Relaxed structures from a DFT study of O on N's site at the I1 stacking fault on (0001) in InN (P63mc)

They can include metastable forms and reference structures, such as a clean host or a free molecule. Learned potentials proposed many of the starting structures, and made any amorphous part.

A guest at one site (In108N107O, charge +1), relaxed in r2SCAN:
216
Lattice="10.6427 -6.1446 0 0 12.2892 0 -1.7738 1.0241 25.7689" pbc="T T T"
N 8.879 -3.063 2.149
N 0.012 0.004 2.149
N 3.533 0.004 2.149
N 5.31 3.081 2.149
N -0.004 6.13 2.149
N 3.549 6.13 2.149
N 5.32 -3.073 2.151
N 7.088 0.003 2.153
O 1.773 3.072 2.153
N 8.868 3.072 2.15
N 7.1 6.148 2.153
N 1.773 9.21 2.153
In 7.092 -4.095 2.849
In 5.32 -1.028 2.849
In 7.097 2.05 2.849
In 8.868 5.117 2.849
In -0.004 8.194 2.849
In 3.55 8.193 2.849
In 8.857 -1.018 2.857
In -0.059 2.014 2.867
In 3.604 2.015 2.866
In 5.332 5.127 2.857
In 1.773 5.186 2.867
In 1.773 11.252 2.857
N 7.098 -4.095 5.014
N 5.317 -1.022 5.013
N 8.866 -1.023 5.018
N 7.091 2.05 5.014
N 0.008 2.053 5.006
N 3.537 2.053 5.006
N 1.773 5.109 5.006
N 5.322 5.121 5.018
N 8.872 5.122 5.014
N -0.001 8.188 5.014
N 3.547 8.188 5.013
N 1.773 11.263 5.018
In 5.32 -3.073 5.715
In 8.865 -3.068 5.72
In 3.544 -0.005 5.72
In 7.09 0.002 5.717
In 1.773 3.072 5.731
In 5.323 3.076 5.72
In 8.868 3.072 5.715
In -0.006 6.144 5.72
In 3.552 6.144 5.72
In 7.098 6.146 5.717
In 1.773 9.212 5.717
In 0.001 12.284 5.72
N 5.321 -3.072 7.879
N 8.871 -3.073 7.88
N 0 0.002 7.88
N 3.546 0.003 7.88
N 7.094 0 7.881
N 1.773 3.072 7.885
N 5.318 3.071 7.88
N 8.868 3.072 7.879
N 0.001 6.143 7.88
N 3.545 6.143 7.88
N 7.094 6.145 7.881
N 1.773 9.217 7.88
In 7.094 -4.096 8.58
In 1.773 -1.025 8.581
In 5.321 -1.024 8.58
In 8.868 -1.024 8.581
In -0.002 2.048 8.587
In 3.548 2.048 8.587
In 7.095 2.048 8.581
In 1.773 5.121 8.587
In 5.321 5.121 8.581
In 8.868 5.12 8.581
In -0.001 8.193 8.58
In 3.547 8.193 8.58
N 7.095 -4.096 10.745
N 1.774 -1.024 10.745
N 5.32 -1.024 10.745
N 8.869 -1.024 10.745
N 0 2.048 10.749
N 3.547 2.049 10.749
N 7.094 2.049 10.745
N 1.774 5.12 10.749
N 5.321 5.121 10.745
N 8.869 5.121 10.745
N 0 8.192 10.745
N 3.548 8.192 10.745
In 5.321 -3.072 11.445
In 8.868 -3.072 11.447
In 0 -0.001 11.447
In 3.547 -0.001 11.447
In 7.094 0 11.445
In 1.773 3.072 11.45
In 5.322 3.073 11.447
In 8.869 3.072 11.445
In -0.001 6.145 11.447
In 3.548 6.145 11.447
In 7.095 6.145 11.445
In 1.773 9.216 11.445
N 5.322 -3.072 13.618
N 8.869 -3.072 13.619
N 0 0 13.62
N 3.547 0 13.62
N 7.095 0 13.618
N 1.774 3.073 13.622
N 5.321 3.073 13.62
N 8.869 3.072 13.618
N 0 6.145 13.62
N 3.548 6.145 13.62
N 7.096 6.145 13.618
N 1.774 9.217 13.618
In 8.869 -5.12 14.318
In 3.547 -2.049 14.317
In 7.095 -2.048 14.318
In 1.774 1.024 14.319
In 5.322 1.024 14.318
In 8.869 1.024 14.318
In 0 4.097 14.319
In 3.547 4.097 14.319
In 7.095 4.097 14.317
In 1.773 7.169 14.318
In 5.322 7.169 14.317
In 0 10.241 14.317
N 8.869 -5.119 16.488
N 3.548 -2.048 16.487
N 7.096 -2.048 16.488
N 1.774 1.025 16.489
N 5.322 1.024 16.487
N 8.87 1.024 16.488
N 0 4.097 16.489
N 3.547 4.096 16.489
N 7.095 4.097 16.487
N 1.773 7.168 16.488
N 5.321 7.169 16.487
N 0 10.241 16.487
In 5.322 -3.072 17.175
In 8.87 -3.072 17.178
In 0 0 17.176
In 3.548 0 17.175
In 7.096 0 17.176
In 1.773 3.073 17.178
In 5.322 3.073 17.175
In 8.869 3.072 17.175
In 0 6.144 17.178
In 3.548 6.145 17.176
In 7.096 6.145 17.175
In 1.774 9.217 17.175
N 5.323 -3.072 19.347
N 0 0.001 19.349
N 3.547 0 19.348
N 7.096 0 19.349
N 5.321 3.073 19.347
N 8.869 3.071 19.347
N 3.548 6.145 19.349
N 7.096 6.145 19.347
N 1.774 9.216 19.348
N 8.871 -3.071 19.352
N 1.773 3.073 19.353
N 0 6.143 19.352
In 8.869 -5.121 20.033
In 3.548 -2.048 20.031
In 7.095 -2.048 20.033
In 1.774 1.024 20.034
In 5.321 1.024 20.031
In 8.869 1.024 20.034
In 0 4.097 20.04
In 3.548 4.096 20.034
In 7.096 4.096 20.031
In 1.774 7.169 20.034
In 5.322 7.169 20.031
In 0 10.24 20.031
N 8.869 -5.12 22.21
N 3.548 -2.048 22.205
N 7.095 -2.049 22.21
N 1.774 1.025 22.211
N 5.321 1.024 22.205
N 8.87 1.024 22.211
N 0 4.096 22.224
N 3.548 4.096 22.211
N 7.095 4.096 22.205
N 1.773 7.169 22.211
N 5.322 7.169 22.205
N 0 10.24 22.205
In 8.864 -3.075 22.889
In 3.55 -0.001 22.888
In 7.093 0.001 22.888
In 1.779 3.069 22.889
In 5.324 3.071 22.888
In 8.869 3.075 22.888
In 3.55 6.146 22.888
In 7.093 6.143 22.888
In 0 6.15 22.89
In 1.774 9.219 22.888
In 5.319 9.216 22.888
In 0 12.287 22.887
N 5.321 -3.072 25.063
N 8.868 -3.073 25.085
N 3.547 0 25.063
N 7.092 0.002 25.062
N 1.774 3.072 25.085
N 5.321 3.072 25.063
N 8.869 3.072 25.063
N 0 6.145 25.085
N 3.551 6.146 25.062
N 7.095 6.145 25.063
N 1.774 9.216 25.063
N 0 12.285 25.062
In 3.547 -2.048 25.747
In 7.085 -2.042 25.745
In 1.772 1.012 25.745
In 5.318 1.026 25.75
In 8.858 1.029 25.745
In 0 4.096 25.676
In 3.557 4.103 25.745
In 7.095 4.096 25.747
In 1.784 7.173 25.745
In 5.324 7.17 25.75
In 0 10.237 25.75
In -1.773 13.301 25.745

A guest at one site (In108N107O, charge +1), relaxed in r2SCAN:
216
Lattice="10.6427 -6.1446 0 0 12.2892 0 -1.7738 1.0241 25.7689" pbc="T T T"
In 3.547 -0.067 0.005
In 1.715 3.105 0.005
In 5.378 3.105 0.005
N 3.547 0.011 2.144
N 1.782 3.067 2.144
N 5.311 3.067 2.144
N 5.321 -3.068 2.152
N 8.872 -3.074 2.152
N 7.096 -0.001 2.156
N 8.864 3.07 2.152
N 0.003 6.143 2.152
N 3.547 6.147 2.156
N 7.091 6.142 2.152
N 1.773 9.221 2.152
N -0.003 12.288 2.156
In 7.094 -4.096 2.853
In 5.326 -1.024 2.858
In 8.872 -1.026 2.856
In -0.003 2.044 2.858
In 3.547 2.048 2.869
In 7.097 2.044 2.858
In 1.775 5.125 2.858
In 5.318 5.125 2.858
In 8.864 5.118 2.856
In -0.001 8.193 2.853
In 3.547 8.197 2.856
In 1.768 11.265 2.858
N 7.094 -4.096 5.017
N 1.775 -1.022 5.018
N 5.318 -1.022 5.018
N 8.868 -1.024 5.019
N 0.001 2.05 5.018
N 3.547 2.049 5.023
N 7.092 2.05 5.018
N 1.773 5.118 5.018
N 5.32 5.118 5.018
N 8.868 5.121 5.019
N -0.001 8.193 5.017
N 3.547 8.193 5.019
In 5.32 -3.072 5.718
In 8.867 -3.072 5.718
In -0.001 0 5.719
In 3.546 -0.001 5.725
In 7.094 0 5.719
In 1.772 3.073 5.725
In 5.321 3.073 5.725
In 8.868 3.073 5.719
In -0.001 6.145 5.718
In 3.546 6.145 5.719
In 7.094 6.145 5.719
In 1.772 9.217 5.718
N 5.32 -3.071 7.883
N 8.868 -3.072 7.883
N -0.001 0.001 7.883
N 3.546 0.001 7.887
N 7.094 0.001 7.883
N 1.773 3.073 7.887
N 5.32 3.073 7.887
N 8.867 3.072 7.883
N -0.001 6.145 7.883
N 3.546 6.145 7.883
N 7.093 6.145 7.883
N 1.772 9.218 7.883
In 7.094 -4.096 8.58
In 1.772 -1.024 8.582
In 5.321 -1.024 8.582
In 8.868 -1.024 8.58
In -0.002 2.048 8.582
In 3.546 2.049 8.585
In 7.095 2.048 8.582
In 1.773 5.122 8.582
In 5.32 5.122 8.582
In 8.868 5.121 8.58
In -0.001 8.193 8.58
In 3.546 8.194 8.58
N 7.095 -4.096 10.747
N 1.773 -1.024 10.749
N 5.321 -1.023 10.749
N 8.868 -1.023 10.747
N -0.001 2.049 10.749
N 7.094 2.049 10.749
N 1.773 5.121 10.749
N 5.321 5.121 10.749
N 8.869 5.121 10.747
N -0.001 8.193 10.747
N 3.547 8.193 10.747
N 3.547 2.049 10.75
In 5.321 -3.072 11.443
In 8.868 -3.072 11.444
In -0.001 0.001 11.444
In 3.546 0 11.445
In 7.094 0 11.444
In 1.773 3.073 11.445
In 5.321 3.073 11.445
In 8.868 3.073 11.443
In -0.001 6.145 11.444
In 3.547 6.145 11.444
In 7.095 6.145 11.444
In 1.773 9.217 11.444
N 5.321 -3.072 13.619
N 8.87 -3.072 13.62
N 0 0.001 13.621
N 3.547 0.001 13.621
N 7.095 0 13.62
N 1.774 3.073 13.621
N 5.32 3.073 13.621
N 8.869 3.073 13.619
N 0 6.144 13.62
N 3.547 6.144 13.621
N 7.096 6.145 13.62
N 1.774 9.216 13.62
In 8.869 -5.12 14.315
In 3.547 -2.048 14.314
In 7.095 -2.048 14.314
In 1.774 1.025 14.317
In 5.321 1.024 14.315
In 8.869 1.024 14.314
In 0 4.096 14.317
In 3.547 4.096 14.317
In 7.095 4.096 14.314
In 1.774 7.168 14.315
In 5.321 7.169 14.314
In 0 10.241 14.314
N 8.87 -5.12 16.488
N 3.548 -2.047 16.486
N 7.096 -2.049 16.486
N 1.774 1.026 16.491
N 5.321 1.024 16.488
N 8.87 1.024 16.486
N 0.002 4.095 16.491
N 3.546 4.095 16.491
N 7.095 4.096 16.486
N 1.774 7.168 16.488
N 5.321 7.168 16.486
N 0 10.242 16.486
In 5.322 -3.072 17.169
In 8.869 -3.072 17.172
In 0 0 17.172
In 3.548 0 17.172
In 7.096 0 17.169
In 1.774 3.072 17.179
In 5.322 3.072 17.172
In 8.869 3.072 17.169
In 0 6.145 17.172
In 3.548 6.145 17.172
In 7.095 6.144 17.169
In 1.774 9.217 17.169
N 5.322 -3.073 19.343
N 8.87 -3.072 19.349
N 0.001 0 19.349
N 3.547 0 19.349
N 7.096 0 19.343
N 5.322 3.073 19.349
N 8.87 3.072 19.343
N 0 6.144 19.349
N 3.549 6.144 19.349
N 7.095 6.144 19.343
N 1.774 9.217 19.343
N 1.774 3.072 19.362
In 7.093 -2.047 20.026
In 1.774 1.018 20.028
In 5.324 1.022 20.026
In 8.867 1.025 20.026
In -0.005 4.099 20.028
In 3.553 4.099 20.028
In 7.098 4.097 20.026
In 1.774 7.171 20.026
In 5.324 7.17 20.026
In 8.867 7.167 20.026
In 0 10.238 20.026
In 3.548 10.238 20.026
N 3.548 -2.048 22.201
N 7.096 -2.049 22.201
N 1.774 1.023 22.223
N 5.325 1.022 22.2
N 8.869 1.023 22.201
N 0 4.096 22.223
N 3.548 4.096 22.223
N 7.095 4.096 22.201
N 1.774 7.172 22.2
N 5.321 7.168 22.201
N 8.866 7.166 22.2
N 0 10.241 22.201
In 1.774 3.072 22.814
In 5.322 -3.073 22.885
In 8.86 -3.08 22.883
In 3.559 -0.005 22.883
In 7.099 -0.002 22.888
In 5.331 3.065 22.883
In 8.869 3.072 22.885
In 7.092 6.142 22.888
In 0.001 6.156 22.883
In 3.547 6.156 22.883
In 1.774 9.22 22.888
In -0.01 12.284 22.883
N 5.321 -3.073 25.058
N 8.879 -3.082 25.056
N -0.003 0.014 25.056
N 3.55 0.014 25.056
N 7.101 -0.004 25.06
O 1.773 3.072 25.06
N 5.31 3.063 25.056
N 8.868 3.072 25.058
N 0.013 6.14 25.056
N 3.533 6.139 25.056
N 7.089 6.141 25.06
N 1.773 9.223 25.06
In 7.092 -2.05 25.756
In 3.55 -2.05 25.756
In 5.332 1.017 25.764
In 7.097 4.094 25.756
In -1.774 7.172 25.756
In 1.773 7.181 25.764
In 5.32 7.172 25.756
In 8.857 7.162 25.764
In -0.004 10.239 25.756
